Relaxed structures from a DFT study of Fe on Si's site in Si2N2O (Cmc21)

They can include metastable forms and reference structures, such as a clean host or a free molecule. Learned potentials proposed many of the starting structures, and made any amorphous part.

A periodic cell (FeN64O32Si63, charge -2, net moment 4 μB), relaxed in DD-r2SCAN (31.1% exact exchange):
160
Lattice="-4.4162 -8.2106 -9.6588 4.4162 8.2106 -9.6588 13.2486 2.7369 0" pbc="T T T"
N 6.37 2.066 -17.651
N 11.31 2.062 -17.658
N 1.911 -0.679 -17.643
O 8.849 1.122 -17.175
O 13.241 3.878 -17.11
Si 1.556 0.823 -16.878
Si 7.291 0.82 -16.91
Si 10.411 0.807 -16.91
Si 11.67 3.559 -16.877
N 10.787 0.642 -15.267
N 2.462 -2.053 -15.227
N 1.981 0.687 -15.229
N 6.954 0.696 -15.237
N 2.506 3.403 -15.227
N 6.335 3.441 -15.236
N 11.268 3.413 -15.235
O 4.481 1.578 -14.855
O 8.799 4.355 -14.939
O 0.001 -1.087 -14.801
O 8.832 -1.163 -14.743
Si 1.545 -0.797 -14.475
Si 7.281 -0.817 -14.488
Si 10.396 -0.832 -14.481
Si 2.943 1.905 -14.493
Si 6.014 1.926 -14.506
Si 11.67 1.907 -14.464
Si 7.288 4.674 -14.519
Si 10.336 4.675 -14.5
N 11.34 1.903 -12.863
N 10.471 4.901 -12.886
N 2.461 -3.406 -12.819
N 6.345 -3.416 -12.827
N 10.703 -0.754 -12.804
N 1.946 -0.658 -12.822
N 6.889 -0.67 -12.829
N 2.804 2.032 -12.803
N 6.355 2.075 -12.833
N 6.994 4.813 -12.833
N 15.217 7.502 -12.813
O 13.554 4.265 -12.486
O -0.016 -4.359 -12.311
O 4.413 -1.607 -12.32
O 8.832 1.11 -12.288
O 4.5 4.018 -12.27
O 8.773 6.852 -12.186
Si -1.584 -4.676 -12.068
Si 1.551 -4.649 -12.071
Si 2.843 -1.9 -12.076
Si 5.975 -1.911 -12.082
Si 7.276 0.829 -12.075
Si 10.419 0.807 -12.073
Si 1.675 0.907 -12.108
Si 2.957 3.567 -12.071
Si 6.045 3.593 -12.076
Fe 11.821 3.674 -12.1
Si 7.266 6.333 -12.058
Si 10.314 6.321 -12.074
N -1.939 -4.818 -10.399
N 1.925 -4.792 -10.407
N 6.876 -4.801 -10.42
N 2.492 -2.054 -10.411
N 6.346 -2.06 -10.418
N 1.979 0.671 -10.419
N 6.892 0.673 -10.416
N 10.771 0.66 -10.388
N 2.52 3.413 -10.416
N 6.397 3.408 -10.411
N 6.849 6.137 -10.405
N 10.746 6.169 -10.401
N 11.333 8.898 -10.405
N 15.187 8.879 -10.414
N 11.38 3.426 -10.178
O 0.006 -6.622 -9.878
O 4.408 -3.878 -9.895
O 0.014 -1.202 -9.864
O 8.83 -1.16 -9.89
O 4.439 1.614 -9.867
O 8.839 4.38 -9.88
O 4.399 7.089 -9.9
O 13.254 7.071 -9.885
Si -1.562 -6.312 -9.65
Si 1.572 -6.299 -9.655
Si 2.844 -3.551 -9.661
Si 5.973 -3.561 -9.663
Si 1.555 -0.815 -9.673
Si 7.271 -0.825 -9.668
Si 10.396 -0.827 -9.652
Si 2.866 1.908 -9.655
Si 6.003 1.919 -9.656
Si 11.68 7.375 -9.664
Si 14.821 7.369 -9.671
Si 16.085 10.127 -9.658
Si 11.695 1.919 -9.629
Si 10.429 4.641 -9.644
Si 7.288 4.659 -9.648
Si 5.962 7.382 -9.647
N -1.937 -6.168 -7.989
N 2.465 -3.403 -8
N 6.358 -3.413 -8.011
N 1.932 -0.663 -8.001
N 6.887 -0.667 -8.013
N 10.75 -0.711 -7.977
N 2.478 2.058 -7.993
N 6.377 2.066 -7.992
N 6.898 4.804 -7.983
N 11.309 7.536 -7.991
N 15.202 7.522 -8.011
N 11.36 1.997 -7.922
N 10.717 4.808 -7.939
O -0.004 -4.352 -7.496
O 4.409 -1.598 -7.511
O 8.842 1.119 -7.476
O 4.424 3.859 -7.478
O 13.233 3.894 -7.456
O 8.813 6.658 -7.455
Si 2.845 -1.899 -7.254
Si 5.977 -1.91 -7.264
Si 11.661 3.551 -7.258
Si -1.566 -4.668 -7.238
Si 1.561 -4.646 -7.245
Si 1.545 0.828 -7.245
Si 7.279 0.817 -7.24
Si 10.404 0.795 -7.22
Si 2.856 3.554 -7.24
Si 5.99 3.56 -7.238
Si 7.257 6.308 -7.227
Si 10.376 6.309 -7.23
N 2.463 -2.037 -5.59
N 6.357 -2.046 -5.625
N 1.926 0.678 -5.579
N 6.909 0.675 -5.578
N 2.487 3.4 -5.576
N 6.35 3.413 -5.573
N 11.294 3.415 -5.575
N 10.747 6.175 -5.561
N 10.746 0.654 -5.55
O -0.023 -1.136 -5.094
O 4.423 1.589 -5.064
O 8.818 4.349 -5.055
O 8.832 -1.153 -5.047
Si 10.396 -0.856 -4.808
Si 1.534 -0.82 -4.835
Si 7.26 -0.844 -4.82
Si 2.857 1.9 -4.826
Si 5.989 1.906 -4.825
Si 11.663 1.911 -4.838
Si 7.253 4.662 -4.822
Si 10.387 4.659 -4.834
N 1.865 -0.697 -3.164
N 6.874 -0.662 -3.167
N 2.493 2.022 -3.159
N 6.365 2.068 -3.163
N 11.316 2.05 -3.166
O 8.845 1.113 -2.663
O 13.236 3.894 -2.637
Si 1.548 0.811 -2.41
Si 7.273 0.815 -2.417
Si 10.408 0.798 -2.419
Si 11.674 3.556 -2.419
N 1.934 0.665 -0.748

A periodic cell (FeN64O32Si63, net moment 4 μB), relaxed in r2SCAN:
160
Lattice="-4.4423 -8.2515 -9.7119 4.4423 8.2515 -9.7119 13.327 2.7505 0" pbc="T T T"
N 1.933 -0.683 -17.743
N 6.388 2.071 -17.745
N 11.388 2.072 -17.738
O 8.892 1.163 -17.245
O 13.329 3.916 -17.224
Si 1.573 0.829 -16.985
Si 7.324 0.832 -16.993
Si 10.461 0.829 -16.988
Si 11.756 3.584 -16.98
N 2.515 -2.072 -15.322
N 1.971 0.685 -15.319
N 6.968 0.689 -15.317
N 10.837 0.677 -15.314
N 2.513 3.434 -15.314
N 6.386 3.445 -15.32
N 11.386 3.435 -15.302
O 0.023 -1.152 -14.85
O 4.473 1.589 -14.861
O 8.883 4.348 -14.868
O 8.889 -1.167 -14.827
Si 1.589 -0.826 -14.573
Si 7.322 -0.827 -14.566
Si 10.458 -0.837 -14.565
Si 2.912 1.925 -14.577
Si 6.034 1.929 -14.573
Si 11.784 1.918 -14.567
Si 7.323 4.685 -14.576
Si 10.446 4.69 -14.571
N 2.506 -3.439 -12.892
N 6.383 -3.434 -12.89
N 1.969 -0.693 -12.903
N 6.957 -0.68 -12.89
N 10.797 -0.721 -12.88
N 11.457 1.961 -12.881
N 2.624 2.065 -12.886
N 6.389 2.074 -12.895
N 6.983 4.825 -12.893
N 10.726 4.889 -12.906
N 15.272 7.561 -12.883
O 13.467 4.019 -12.672
O -0.005 -4.34 -12.387
O 4.453 -1.593 -12.389
O 8.897 1.169 -12.381
O 4.473 3.968 -12.388
O 8.852 6.763 -12.336
Si 1.636 0.838 -12.189
Si -1.571 -4.691 -12.133
Si 1.567 -4.671 -12.138
Si 2.885 -1.931 -12.142
Si 6.022 -1.921 -12.138
Si 7.322 0.834 -12.139
Si 10.457 0.794 -12.121
Si 2.912 3.594 -12.136
Si 6.034 3.592 -12.144
Fe 11.84 3.598 -12.115
Si 7.298 6.347 -12.132
Si 10.417 6.371 -12.13
N -1.937 -4.832 -10.457
N 1.934 -4.815 -10.462
N 6.936 -4.818 -10.462
N 2.5 -2.063 -10.47
N 6.38 -2.068 -10.463
N 1.916 0.696 -10.49
N 6.948 0.684 -10.467
N 2.52 3.441 -10.466
N 6.374 3.428 -10.466
N 6.911 6.179 -10.464
N 10.811 6.192 -10.453
N 11.4 8.939 -10.459
N 15.26 8.936 -10.459
N 10.82 0.657 -10.446
N 11.328 3.404 -10.379
O 0.006 -6.671 -9.955
O 4.437 -3.905 -9.959
O -0.009 -1.155 -9.962
O 8.88 -1.177 -9.959
O 4.435 1.574 -9.96
O 8.858 4.358 -9.966
O 4.43 7.098 -9.954
O 13.329 7.078 -9.958
Si -1.565 -6.342 -9.705
Si 1.575 -6.33 -9.707
Si 2.866 -3.575 -9.711
Si 6.009 -3.578 -9.707
Si 10.448 -0.854 -9.696
Si 1.565 -0.82 -9.727
Si 7.312 -0.829 -9.712
Si 2.865 1.922 -9.719
Si 6.006 1.916 -9.713
Si 11.747 1.884 -9.679
Si 7.287 4.675 -9.71
Si 10.415 4.692 -9.692
Si 5.999 7.423 -9.704
Si 11.76 7.422 -9.707
Si 14.899 7.421 -9.71
Si 16.188 10.177 -9.703
N 1.936 -0.674 -8.051
N -1.935 -6.189 -8.032
N 2.497 -3.425 -8.039
N 6.381 -3.433 -8.034
N 6.942 -0.677 -8.042
N 10.812 -0.697 -8.023
N 11.402 2.041 -8.003
N 2.491 2.07 -8.045
N 6.377 2.067 -8.038
N 6.937 4.818 -8.034
N 10.807 4.817 -8.021
N 11.393 7.57 -8.03
N 15.267 7.57 -8.034
O 0 -4.34 -7.535
O 4.439 -1.584 -7.544
O 8.882 1.161 -7.535
O 4.439 3.905 -7.535
O 13.316 3.913 -7.54
O 8.884 6.666 -7.539
Si -1.568 -4.678 -7.278
Si 1.572 -4.667 -7.283
Si 2.868 -1.912 -7.291
Si 6.01 -1.916 -7.29
Si 1.561 0.832 -7.289
Si 7.311 0.83 -7.283
Si 10.445 0.814 -7.264
Si 2.868 3.577 -7.284
Si 6.008 3.577 -7.281
Si 11.749 3.573 -7.277
Si 7.314 6.329 -7.284
Si 10.453 6.338 -7.275
N 2.5 -2.056 -5.614
N 6.385 -2.057 -5.624
N 1.93 0.685 -5.613
N 6.95 0.685 -5.607
N 10.81 0.677 -5.592
N 2.506 3.427 -5.608
N 6.378 3.432 -5.607
N 11.385 3.434 -5.602
N 10.819 6.19 -5.601
O -0.01 -1.165 -5.123
O 8.884 -1.168 -5.093
O 4.443 1.581 -5.107
O 8.886 4.333 -5.104
Si 1.556 -0.828 -4.86
Si 7.312 -0.829 -4.85
Si 2.872 1.914 -4.856
Si 6.013 1.919 -4.853
Si 11.75 1.919 -4.852
Si 7.315 4.668 -4.856
Si 10.454 4.674 -4.851
Si 10.453 -0.839 -4.843
N 1.903 -0.688 -3.182
N 6.939 -0.667 -3.177
N 2.51 2.051 -3.179
N 6.381 2.071 -3.178
N 11.395 2.065 -3.175
O 8.89 1.164 -2.681
O 13.322 3.927 -2.665
Si 1.562 0.825 -2.424
Si 7.319 0.837 -2.425
Si 10.458 0.826 -2.424
Si 11.754 3.579 -2.422
N 1.939 0.677 -0.75

A periodic cell (FeN64O32Si63, charge -1, net moment 5 μB), relaxed in r2SCAN:
160
Lattice="-4.4423 -8.2515 -9.7119 4.4423 8.2515 -9.7119 13.327 2.7505 0" pbc="T T T"
N 1.923 -0.683 -17.741
N 6.393 2.071 -17.746
N 11.385 2.069 -17.749
O 8.895 1.151 -17.268
O 13.322 3.915 -17.223
Si 1.566 0.83 -16.979
Si 7.328 0.828 -16.999
Si 10.464 0.818 -17.001
Si 11.747 3.58 -16.98
N 2.494 -2.065 -15.313
N 1.97 0.69 -15.313
N 6.985 0.695 -15.318
N 10.836 0.658 -15.339
N 2.521 3.428 -15.312
N 11.36 3.433 -15.317
N 6.369 3.451 -15.319
O 8.861 4.351 -14.956
O 0.005 -1.13 -14.866
O 4.486 1.574 -14.9
O 8.886 -1.179 -14.829
Si 1.565 -0.814 -14.56
Si 7.324 -0.825 -14.565
Si 10.456 -0.839 -14.565
Si 2.932 1.917 -14.573
Si 6.037 1.929 -14.579
Si 11.751 1.914 -14.563
Si 7.323 4.688 -14.588
Si 10.415 4.692 -14.587
N 2.495 -3.432 -12.889
N 6.377 -3.434 -12.891
N 1.959 -0.677 -12.894
N 6.947 -0.678 -12.892
N 10.782 -0.737 -12.88
N 11.413 1.952 -12.923
N 2.713 2.052 -12.879
N 6.386 2.078 -12.898
N 7.013 4.828 -12.897
N 10.632 4.906 -12.942
N 15.285 7.548 -12.882
O 13.526 4.127 -12.543
O -0.01 -4.352 -12.388
O 4.446 -1.595 -12.391
O 8.89 1.149 -12.376
O 4.498 4.009 -12.365
O 8.84 6.83 -12.305
Si 1.655 0.873 -12.168
Si -1.581 -4.692 -12.135
Si 1.563 -4.671 -12.137
Si 2.872 -1.918 -12.14
Si 6.015 -1.919 -12.141
Si 7.322 0.834 -12.14
Si 10.47 0.807 -12.138
Si 2.942 3.588 -12.137
Si 6.056 3.601 -12.142
Fe 11.811 3.646 -12.131
Si 7.304 6.356 -12.129
Si 10.397 6.364 -12.139
N -1.94 -4.832 -10.457
N 1.933 -4.817 -10.462
N 6.932 -4.821 -10.468
N 2.508 -2.065 -10.466
N 6.381 -2.067 -10.468
N 1.967 0.68 -10.474
N 6.948 0.682 -10.468
N 2.53 3.432 -10.468
N 6.407 3.429 -10.466
N 6.91 6.176 -10.461
N 10.813 6.19 -10.46
N 11.4 8.938 -10.461
N 15.266 8.929 -10.464
N 10.829 0.67 -10.45
N 11.411 3.436 -10.294
O 4.437 -3.912 -9.96
O 8.885 -1.174 -9.958
O 4.429 7.1 -9.961
O 13.331 7.084 -9.955
O 0.004 -6.671 -9.949
O 0.006 -1.19 -9.942
O 4.457 1.595 -9.944
O 8.881 4.37 -9.947
Si -1.57 -6.341 -9.705
Si 1.575 -6.333 -9.708
Si 2.866 -3.575 -9.712
Si 6.009 -3.579 -9.713
Si 1.567 -0.823 -9.722
Si 7.317 -0.828 -9.717
Si 10.457 -0.835 -9.705
Si 2.882 1.917 -9.71
Si 6.028 1.925 -9.71
Si 11.761 1.914 -9.676
Si 7.316 4.679 -9.703
Si 10.46 4.674 -9.682
Si 5.999 7.421 -9.702
Si 11.755 7.414 -9.713
Si 14.904 7.41 -9.719
Si 16.186 10.174 -9.709
N -1.94 -6.193 -8.032
N 2.494 -3.426 -8.039
N 6.384 -3.431 -8.046
N 1.934 -0.674 -8.042
N 6.941 -0.674 -8.049
N 10.812 -0.702 -8.023
N 11.418 2.027 -7.981
N 2.5 2.065 -8.037
N 6.396 2.073 -8.035
N 6.943 4.824 -8.028
N 10.79 4.826 -7.992
N 11.386 7.569 -8.033
N 15.276 7.56 -8.046
O 4.436 -1.586 -7.554
O -0.003 -4.349 -7.544
O 8.891 1.152 -7.53
O 4.445 3.902 -7.532
O 13.316 3.924 -7.519
O 8.872 6.69 -7.518
Si -1.571 -4.682 -7.279
Si 1.568 -4.669 -7.284
Si 2.866 -1.911 -7.291
Si 6.01 -1.915 -7.3
Si 1.558 0.832 -7.285
Si 7.32 0.828 -7.282
Si 10.457 0.81 -7.262
Si 2.873 3.574 -7.282
Si 6.017 3.58 -7.279
Si 11.743 3.574 -7.28
Si 7.305 6.337 -7.273
Si 10.442 6.342 -7.267
N 2.491 -2.052 -5.615
N 6.382 -2.054 -5.641
N 1.931 0.683 -5.608
N 6.956 0.684 -5.607
N 10.806 0.669 -5.584
N 2.508 3.422 -5.606
N 6.379 3.433 -5.604
N 11.377 3.435 -5.598
N 10.809 6.201 -5.591
O -0.017 -1.162 -5.126
O 8.884 -1.175 -5.089
O 4.447 1.58 -5.104
O 8.877 4.346 -5.098
Si 1.549 -0.827 -4.86
Si 7.309 -0.839 -4.851
Si 2.875 1.91 -4.854
Si 6.019 1.917 -4.853
Si 11.742 1.918 -4.856
Si 7.305 4.678 -4.851
Si 10.449 4.678 -4.853
Si 10.455 -0.85 -4.839
N 1.886 -0.696 -3.18
N 6.931 -0.668 -3.182
N 2.513 2.041 -3.176
N 6.388 2.074 -3.179
N 11.392 2.061 -3.176
O 8.893 1.149 -2.683
O 13.319 3.929 -2.665
Si 1.559 0.822 -2.424
Si 7.318 0.829 -2.428
Si 10.463 0.814 -2.428
Si 11.75 3.577 -2.427
N 1.937 0.675 -0.75

A periodic cell (FeN64O32Si63, charge -2, net moment 4 μB), relaxed in r2SCAN:
160
Lattice="-4.4423 -8.2515 -9.7119 4.4423 8.2515 -9.7119 13.327 2.7505 0" pbc="T T T"
N 11.385 2.07 -17.753
N 1.917 -0.685 -17.738
N 6.4 2.075 -17.745
O 8.901 1.147 -17.276
O 13.321 3.914 -17.215
Si 1.564 0.828 -16.972
Si 7.335 0.827 -17.001
Si 10.471 0.814 -17
Si 11.742 3.578 -16.971
N 2.485 -2.061 -15.308
N 1.983 0.692 -15.31
N 6.999 0.701 -15.317
N 10.844 0.65 -15.346
N 2.528 3.423 -15.308
N 11.343 3.431 -15.319
N 6.366 3.459 -15.317
O 8.853 4.357 -15.018
O 0 -1.109 -14.887
O 4.503 1.57 -14.936
O 8.885 -1.184 -14.832
Si 1.551 -0.803 -14.554
Si 7.325 -0.823 -14.566
Si 10.456 -0.836 -14.56
Si 2.956 1.913 -14.569
Si 6.045 1.934 -14.583
Si 7.334 4.693 -14.595
Si 10.4 4.694 -14.576
Si 11.741 1.919 -14.539
N 2.483 -3.424 -12.886
N 6.375 -3.434 -12.895
N 10.759 -0.757 -12.872
N 1.945 -0.662 -12.887
N 6.936 -0.676 -12.896
N 11.41 1.92 -12.926
N 2.806 2.04 -12.87
N 6.384 2.083 -12.9
N 7.037 4.834 -12.9
N 10.543 4.911 -12.949
N 15.298 7.54 -12.881
O 13.609 4.297 -12.544
O -0.016 -4.362 -12.387
O 4.438 -1.596 -12.398
O 8.882 1.135 -12.364
O 4.52 4.046 -12.346
O 8.831 6.891 -12.27
Si 1.665 0.913 -12.17
Fe 11.882 3.683 -12.166
Si -1.592 -4.695 -12.134
Si 1.558 -4.67 -12.137
Si 2.86 -1.906 -12.141
Si 6.008 -1.919 -12.147
Si 7.319 0.835 -12.14
Si 10.477 0.815 -12.138
Si 2.969 3.585 -12.136
Si 6.074 3.611 -12.141
Si 10.381 6.347 -12.14
Si 7.315 6.365 -12.124
N -1.944 -4.838 -10.454
N 1.929 -4.813 -10.462
N 6.928 -4.823 -10.474
N 2.517 -2.061 -10.465
N 6.376 -2.068 -10.473
N 1.978 0.677 -10.471
N 6.939 0.678 -10.47
N 2.539 3.431 -10.469
N 6.425 3.428 -10.465
N 6.905 6.17 -10.459
N 10.801 6.203 -10.454
N 11.406 8.944 -10.46
N 15.27 8.926 -10.468
N 10.826 0.668 -10.443
N 11.468 3.448 -10.242
O 4.435 -3.916 -9.958
O 8.882 -1.181 -9.954
O 4.428 7.104 -9.963
O 0.006 -6.67 -9.942
O 0.016 -1.232 -9.923
O 4.463 1.604 -9.931
O 8.897 4.376 -9.948
O 13.331 7.092 -9.948
Si -1.57 -6.343 -9.703
Si 1.579 -6.332 -9.707
Si 2.864 -3.571 -9.713
Si 6.008 -3.58 -9.715
Si 1.563 -0.821 -9.723
Si 7.315 -0.83 -9.72
Si 10.456 -0.83 -9.705
Si 2.883 1.915 -9.706
Si 6.035 1.928 -9.708
Si 11.77 1.928 -9.686
Si 7.338 4.679 -9.701
Si 10.495 4.66 -9.701
Si 5.999 7.416 -9.7
Si 11.749 7.411 -9.716
Si 14.906 7.406 -9.722
Si 16.185 10.174 -9.711
N 6.389 -3.431 -8.052
N 6.937 -0.673 -8.053
N 15.284 7.558 -8.051
N -1.941 -6.2 -8.03
N 2.488 -3.422 -8.041
N 1.938 -0.668 -8.041
N 10.807 -0.714 -8.019
N 11.435 2.007 -7.967
N 2.501 2.066 -8.033
N 6.406 2.074 -8.033
N 6.951 4.825 -8.024
N 10.775 4.829 -7.984
N 11.384 7.572 -8.031
O 4.437 -1.59 -7.56
O -0.004 -4.356 -7.545
O 8.895 1.144 -7.526
O 4.45 3.898 -7.528
O 13.313 3.93 -7.504
O 8.867 6.708 -7.505
Si -1.573 -4.688 -7.277
Si 1.569 -4.667 -7.284
Si 2.865 -1.907 -7.292
Si 6.012 -1.919 -7.301
Si 1.553 0.834 -7.283
Si 7.324 0.823 -7.279
Si 10.465 0.804 -7.26
Si 2.876 3.574 -7.278
Si 6.024 3.581 -7.278
Si 11.733 3.57 -7.298
Si 7.304 6.34 -7.266
Si 10.437 6.341 -7.27
N 6.388 -2.055 -5.651
N 2.488 -2.047 -5.617
N 1.932 0.683 -5.606
N 6.957 0.681 -5.606
N 10.804 0.661 -5.579
N 2.509 3.42 -5.604
N 6.381 3.433 -5.602
N 11.369 3.434 -5.604
N 10.805 6.207 -5.59
O -0.021 -1.159 -5.128
O 8.885 -1.175 -5.086
O 4.45 1.581 -5.101
O 8.871 4.353 -5.091
Si 1.544 -0.826 -4.859
Si 2.876 1.909 -4.851
Si 6.023 1.914 -4.851
Si 11.736 1.919 -4.863
Si 10.448 4.68 -4.86
Si 10.456 -0.859 -4.834
Si 7.306 -0.849 -4.846
Si 7.299 4.684 -4.847
N 1.873 -0.702 -3.177
N 6.924 -0.671 -3.181
N 2.516 2.031 -3.173
N 6.395 2.076 -3.178
N 11.391 2.059 -3.18
O 8.896 1.138 -2.685
O 13.316 3.929 -2.662
Si 1.557 0.817 -2.423
Si 7.318 0.82 -2.43
Si 10.467 0.805 -2.431
Si 11.746 3.576 -2.432
N 1.938 0.671 -0.749
